Relaxed structures from a DFT study of CH2NC adsorbed on Sc/Si-terminated ScSi(010) (axes c < a < b)

They can include metastable forms and reference structures, such as a clean host or a free molecule. Learned potentials proposed many of the starting structures, and made any amorphous part.

A slab (C2H2NSc32Si32), relaxed in rev-vdW-DF2 with the first 32 atoms held:
69
Lattice="10.8048 0 0 -0.896 10.7675 0 0 0 25" pbc="T T F"
Sc 0.619 0.673 6
Sc 6.022 0.673 6
Sc 3.096 3.365 6
Sc 8.499 3.365 6
Sc 0.171 6.057 6
Sc 5.574 6.057 6
Sc 2.648 8.749 6
Sc 8.051 8.749 6
Si 3.321 0.673 6.562
Si 8.723 0.673 6.562
Si 0.395 3.365 6.562
Si 5.798 3.365 6.562
Si 2.873 6.057 6.562
Si 8.275 6.057 6.562
Si -0.053 8.749 6.562
Si 5.35 8.749 6.562
Si 4.559 2.019 8.182
Si 9.961 2.019 8.182
Si 1.634 4.711 8.182
Si 7.036 4.711 8.182
Si 4.111 7.403 8.182
Si 9.514 7.403 8.182
Si 1.186 10.095 8.182
Si 6.588 10.095 8.182
Sc 1.858 2.019 8.744
Sc 7.26 2.019 8.744
Sc 4.335 4.711 8.744
Sc 9.738 4.711 8.744
Sc 1.41 7.403 8.744
Sc 6.812 7.403 8.744
Sc 3.887 10.095 8.744
Sc 9.289 10.095 8.744
Sc 4.556 1.97 10.949
Sc 1.58 4.705 10.944
Sc 7.055 4.689 10.906
Sc 4.085 7.426 10.898
Sc 9.947 2.037 10.954
Sc 9.561 7.411 10.955
Sc 1.203 10.081 10.96
Sc 6.584 10.136 10.956
Si 4.25 4.633 11.395
Si 6.889 7.481 11.395
Si 1.851 2.012 11.496
Si 1.417 7.383 11.549
Si 9.295 10.101 11.505
Si 7.239 2.033 11.552
Si 9.722 4.736 11.556
Si 3.908 10.082 11.561
Si 5.548 6.065 12.636
Si 8.061 8.754 13.15
Si 0.623 0.673 13.176
Si 6.025 0.682 13.23
Si 3.099 3.358 13.163
Si 8.493 3.369 13.164
Si 0.17 6.059 13.217
Si 2.662 8.732 13.197
Sc 3.317 0.678 13.61
Sc 8.734 0.672 13.605
Sc 0.403 3.358 13.609
Sc 3.065 6.052 13.643
Sc -0.057 8.749 13.617
Sc 5.802 3.623 13.738
Sc 5.378 8.521 13.699
Sc 8 6.045 13.789
C 5.523 6.277 14.502
N 6.28 5.286 15.149
C 7.234 5.643 16.075
H 7.704 4.826 16.627
H 7.109 6.604 16.589

A slab (C2H2NSc32Si32), relaxed in rev-vdW-DF2 with the first 32 atoms held:
69
Lattice="10.8048 0 0 -0.896 10.7675 0 0 0 25" pbc="T T F"
Sc 0.619 0.673 6
Sc 6.022 0.673 6
Sc 3.096 3.365 6
Sc 8.499 3.365 6
Sc 0.171 6.057 6
Sc 5.574 6.057 6
Sc 2.648 8.749 6
Sc 8.051 8.749 6
Si 3.321 0.673 6.562
Si 8.723 0.673 6.562
Si 0.395 3.365 6.562
Si 5.798 3.365 6.562
Si 2.873 6.057 6.562
Si 8.275 6.057 6.562
Si -0.053 8.749 6.562
Si 5.35 8.749 6.562
Si 4.559 2.019 8.182
Si 9.961 2.019 8.182
Si 1.634 4.711 8.182
Si 7.036 4.711 8.182
Si 4.111 7.403 8.182
Si 9.514 7.403 8.182
Si 1.186 10.095 8.182
Si 6.588 10.095 8.182
Sc 1.858 2.019 8.744
Sc 7.26 2.019 8.744
Sc 4.335 4.711 8.744
Sc 9.738 4.711 8.744
Sc 1.41 7.403 8.744
Sc 6.812 7.403 8.744
Sc 3.887 10.095 8.744
Sc 9.289 10.095 8.744
Sc 4.553 2.022 10.934
Sc 1.631 4.707 10.943
Sc 7.026 4.718 10.927
Sc 4.113 7.405 10.938
Sc 9.517 7.396 10.934
Sc 1.194 10.085 10.927
Sc 9.953 2.01 10.954
Sc 6.593 10.1 10.953
Si 1.849 2.015 11.498
Si 7.25 2.018 11.503
Si 4.325 4.713 11.498
Si 9.734 4.702 11.498
Si 1.413 7.393 11.498
Si 6.817 7.413 11.498
Si 3.897 10.101 11.498
Si 9.289 10.085 11.504
Si 0.655 0.632 13.105
Si 8.455 3.397 13.104
Si 6.023 0.685 13.153
Si 3.08 3.362 13.161
Si 0.17 6.04 13.161
Si 5.568 6.071 13.157
Si 2.663 8.744 13.157
Si 8.062 8.751 13.153
Sc 3.327 0.667 13.572
Sc 5.78 3.377 13.569
Sc 2.87 6.054 13.583
Sc 8.268 6.063 13.572
Sc -0.039 8.732 13.569
Sc 5.368 8.768 13.596
Sc 0.342 3.307 13.678
Sc 8.769 0.723 13.762
C 10.088 2.155 15.343
N 9.375 1.381 15.93
C 8.459 0.386 16.13
H 7.515 0.725 16.569
H 7.979 10.241 16.569

A slab (C2H2NSc32Si32), relaxed in rev-vdW-DF2 with the first 32 atoms held:
69
Lattice="10.8048 0 0 -0.896 10.7675 0 0 0 25" pbc="T T F"
Sc 0.619 0.673 6
Sc 6.022 0.673 6
Sc 3.096 3.365 6
Sc 8.499 3.365 6
Sc 0.171 6.057 6
Sc 5.574 6.057 6
Sc 2.648 8.749 6
Sc 8.051 8.749 6
Si 3.321 0.673 6.562
Si 8.723 0.673 6.562
Si 0.395 3.365 6.562
Si 5.798 3.365 6.562
Si 2.873 6.057 6.562
Si 8.275 6.057 6.562
Si -0.053 8.749 6.562
Si 5.35 8.749 6.562
Si 4.559 2.019 8.182
Si 9.961 2.019 8.182
Si 1.634 4.711 8.182
Si 7.036 4.711 8.182
Si 4.111 7.403 8.182
Si 9.514 7.403 8.182
Si 1.186 10.095 8.182
Si 6.588 10.095 8.182
Sc 1.858 2.019 8.744
Sc 7.26 2.019 8.744
Sc 4.335 4.711 8.744
Sc 9.738 4.711 8.744
Sc 1.41 7.403 8.744
Sc 6.812 7.403 8.744
Sc 3.887 10.095 8.744
Sc 9.289 10.095 8.744
Sc 4.563 2.014 10.95
Sc 9.974 2.021 10.935
Sc 7.054 4.711 10.927
Sc 4.113 7.394 10.931
Sc 9.507 7.403 10.939
Sc 1.165 10.103 10.93
Sc 1.653 4.712 10.957
Sc 6.568 10.082 10.961
Si 1.868 2.027 11.521
Si 7.266 2.009 11.485
Si 4.346 4.7 11.505
Si 9.758 4.711 11.503
Si 1.39 7.384 11.455
Si 6.814 7.402 11.507
Si 3.878 10.101 11.489
Si 9.268 10.093 11.511
Si 2.557 8.765 13.02
Si 6.044 0.672 13.147
Si 8.511 3.355 13.149
Si 5.616 6.026 13.095
Si 0.614 0.681 13.155
Si 3.108 3.388 13.188
Si 0.202 6.068 13.166
Si 8.002 8.744 13.184
Sc 8.713 0.672 13.592
Sc 0.398 3.381 13.595
Sc 5.819 3.35 13.58
Sc 8.302 6.042 13.576
Sc -0.075 8.757 13.585
Sc 3.352 0.607 13.694
Sc 2.968 6.179 13.692
Sc 5.121 8.679 13.799
C 3.326 9.882 14.994
C 3.744 7.587 15.592
N 3.974 8.99 15.651
H 2.658 7.35 15.755
H 4.359 7.038 16.32

A slab (C2H2NSc32Si32), relaxed in rev-vdW-DF2 with the first 32 atoms held:
69
Lattice="10.8048 0 0 -0.896 10.7675 0 0 0 25" pbc="T T F"
Sc 0.619 0.673 6
Sc 6.022 0.673 6
Sc 3.096 3.365 6
Sc 8.499 3.365 6
Sc 0.171 6.057 6
Sc 5.574 6.057 6
Sc 2.648 8.749 6
Sc 8.051 8.749 6
Si 3.321 0.673 6.562
Si 8.723 0.673 6.562
Si 0.395 3.365 6.562
Si 5.798 3.365 6.562
Si 2.873 6.057 6.562
Si 8.275 6.057 6.562
Si -0.053 8.749 6.562
Si 5.35 8.749 6.562
Si 4.559 2.019 8.182
Si 9.961 2.019 8.182
Si 1.634 4.711 8.182
Si 7.036 4.711 8.182
Si 4.111 7.403 8.182
Si 9.514 7.403 8.182
Si 1.186 10.095 8.182
Si 6.588 10.095 8.182
Sc 1.858 2.019 8.744
Sc 7.26 2.019 8.744
Sc 4.335 4.711 8.744
Sc 9.738 4.711 8.744
Sc 1.41 7.403 8.744
Sc 6.812 7.403 8.744
Sc 3.887 10.095 8.744
Sc 9.289 10.095 8.744
Sc 4.557 2.014 10.935
Sc 9.952 2.019 10.939
Sc 1.631 4.708 10.936
Sc 7.041 4.714 10.935
Sc 4.113 7.406 10.936
Sc 9.524 7.403 10.938
Sc 1.186 10.085 10.938
Sc 6.588 10.104 10.939
Si 1.856 2.017 11.479
Si 7.251 2.027 11.515
Si 4.335 4.711 11.529
Si 9.738 4.71 11.497
Si 1.418 7.396 11.509
Si 6.814 7.405 11.479
Si 3.888 10.094 11.497
Si 9.289 10.095 11.495
Si 3.076 3.345 13.109
Si 5.592 6.079 13.108
Si 0.621 0.674 13.153
Si 6.02 0.675 13.158
Si 8.497 3.366 13.158
Si 0.173 6.055 13.156
Si 2.651 8.747 13.156
Si 8.05 8.747 13.153
Sc 3.319 0.673 13.572
Sc 8.726 0.67 13.577
Sc 0.395 3.364 13.577
Sc 8.275 6.058 13.572
Sc -0.054 8.75 13.576
Sc 5.351 8.749 13.577
Sc 5.789 3.374 13.736
Sc 2.876 6.053 13.7
C 3.605 5.382 15.828
C 5.467 3.671 16.114
N 4.451 4.607 16.108
H 5.147 2.737 16.598
H 6.371 4.065 16.601

A slab (C2H2NSc32Si32), relaxed in rev-vdW-DF2 with the first 32 atoms held:
69
Lattice="10.8048 0 0 -0.896 10.7675 0 0 0 25" pbc="T T F"
Sc 0.619 0.673 6
Sc 6.022 0.673 6
Sc 3.096 3.365 6
Sc 8.499 3.365 6
Sc 0.171 6.057 6
Sc 5.574 6.057 6
Sc 2.648 8.749 6
Sc 8.051 8.749 6
Si 3.321 0.673 6.562
Si 8.723 0.673 6.562
Si 0.395 3.365 6.562
Si 5.798 3.365 6.562
Si 2.873 6.057 6.562
Si 8.275 6.057 6.562
Si -0.053 8.749 6.562
Si 5.35 8.749 6.562
Si 4.559 2.019 8.182
Si 9.961 2.019 8.182
Si 1.634 4.711 8.182
Si 7.036 4.711 8.182
Si 4.111 7.403 8.182
Si 9.514 7.403 8.182
Si 1.186 10.095 8.182
Si 6.588 10.095 8.182
Sc 1.858 2.019 8.744
Sc 7.26 2.019 8.744
Sc 4.335 4.711 8.744
Sc 9.738 4.711 8.744
Sc 1.41 7.403 8.744
Sc 6.812 7.403 8.744
Sc 3.887 10.095 8.744
Sc 9.289 10.095 8.744
Sc 1.635 4.722 10.919
Sc 7.059 4.7 10.946
Sc 4.11 7.426 10.933
Sc 9.52 7.377 10.941
Sc 6.572 10.091 10.938
Sc 4.56 2.027 10.952
Sc 9.954 2.013 10.954
Sc 1.185 10.089 10.956
Si 4.362 4.756 11.431
Si 1.844 2.013 11.469
Si 7.256 2.018 11.532
Si 9.751 4.688 11.534
Si 1.416 7.4 11.517
Si 6.813 7.393 11.489
Si 3.872 10.104 11.528
Si 9.281 10.08 11.478
Si 3.117 3.445 12.965
Si 0.584 0.623 13.115
Si 5.574 6.045 13.138
Si 8.053 8.738 13.15
Si 6.016 0.658 13.152
Si 8.508 3.354 13.198
Si 0.183 6.032 13.168
Si 2.649 8.749 13.186
Sc 8.721 0.649 13.583
Sc 2.881 6.02 13.604
Sc 8.267 6.06 13.586
Sc -0.058 8.737 13.584
Sc 5.365 8.728 13.582
Sc 3.258 0.785 13.728
Sc 0.55 3.289 13.725
Sc 5.744 3.344 13.73
C 2.288 2.682 14.849
N 3.364 2.187 15.406
C 4.497 2.939 15.785
H 4.24 3.877 16.307
H 5.216 2.335 16.364
